Relaxed crystal structures

CeMnAsO (P4/nmm), relaxed in r2SCAN:
{"group": "P4/nmm", "origin": 2, "cell": {"a": 4.057, "c": 8.932}, "sites": [["Ce", "2c", 0.25, 0.25, 0.3653], ["Mn", "2a", 0.75, 0.25, 0], ["As", "2c", 0.25, 0.25, 0.8303], ["O", "2b", 0.75, 0.25, 0.5]]}

MnAsO4 (I41md), relaxed in r2SCAN:
{"group": "I4_1md", "cell": {"a": 6.329, "c": 5.873}, "sites": [["Mn", "4a", 0, 0, 0], ["As", "4a", 0, 0, 0.5183], ["O", "8b", 0, 0.3091, -0.0052], ["O", "8b", 0, 0.3089, 0.5265]]}

MnAsO4 (P21/c), relaxed in r2SCAN:
{"group": "P2_1/c", "cell": {"a": 5.826, "b": 4.523, "c": 5.24, "beta": 121.57}, "sites": [["Mn", "2a", 0, 0, 0], ["As", "2b", 0.5, 0, 0], ["O", "4e", 0.1713, 0.3351, 0.3131], ["O", "4e", 0.6353, 0.2893, 0.3041]]}

Lu2MnFeO6 (P21/c), relaxed in r2SCAN:
{"group": "P2_1/c", "cell": {"a": 7.452, "b": 5.191, "c": 5.633, "beta": 89.47}, "sites": [["Lu", "4e", 0.2487, 0.9787, 0.0789], ["Mn", "2c", 0, 0.5, 0], ["Fe", "2d", 0.5, 0.5, 0], ["O", "4e", 0.2471, 0.1237, 0.4551], ["O", "4e", 0.0605, 0.6991, 0.3234], ["O", "4e", 0.439, 0.6878, 0.3091]]}

MnFeSc2O6 (P21/c), relaxed in r2SCAN:
{"group": "P2_1/c", "cell": {"a": 7.475, "b": 5.013, "c": 5.436, "beta": 89.39}, "sites": [["Sc", "4e", 0.2493, 0.9733, 0.0774], ["Mn", "2c", 0, 0.5, 0], ["Fe", "2d", 0.5, 0.5, 0], ["O", "4e", 0.2465, 0.145, 0.4391], ["O", "4e", 0.0719, 0.6964, 0.3261], ["O", "4e", 0.4274, 0.685, 0.3108]]}

MnFeSc2O6 (Pc), relaxed in r2SCAN:
{"group": "Pc", "cell": {"a": 7.484, "b": 5.183, "c": 5.597, "beta": 85.66}, "sites": [["Sc", "2a", 0.286, 0.7501, 0.572], ["Sc", "2a", 0.7882, 0.2492, 0.0774], ["Mn", "2a", -0.0069, 0.7514, -0.0101], ["Fe", "2a", 0.4966, 0.2504, 0.5003], ["O", "2a", 0.9061, 0.9671, 0.3018], ["O", "2a", 0.0425, 0.4298, 0.1214], ["O", "2a", 0.2355, 0.8833, 0.9421], ["O", "2a", 0.4077, 0.4485, 0.7795], ["O", "2a", 0.539, 0.9188, 0.6463], ["O", "2a", 0.7438, 0.3853, 0.4498]]}

Mn2TaO6 (P42/mnm), relaxed in r2SCAN:
{"group": "P4_2/mnm", "cell": {"a": 4.602, "c": 8.773}, "sites": [["Mn", "4e", 0, 0, 0.3332], ["Ta", "2a", 0, 0, 0], ["O", "4f", 0.3106, 0.3106, 0], ["O", "8j", 0.3047, 0.3047, 0.3296]]}

MnFeTaO6 (P-421m), relaxed in r2SCAN:
{"group": "P-42_1m", "cell": {"a": 4.56, "c": 8.99}, "sites": [["Mn", "2c", 0, 0.5, 0.0798], ["Fe", "2c", 0, 0.5, 0.4146], ["Ta", "2c", 0, 0.5, 0.7489], ["O", "4e", 0.2995, 0.7995, 0.0773], ["O", "4e", 0.301, 0.801, 0.4116], ["O", "4e", 0.3072, 0.8072, 0.765]]}
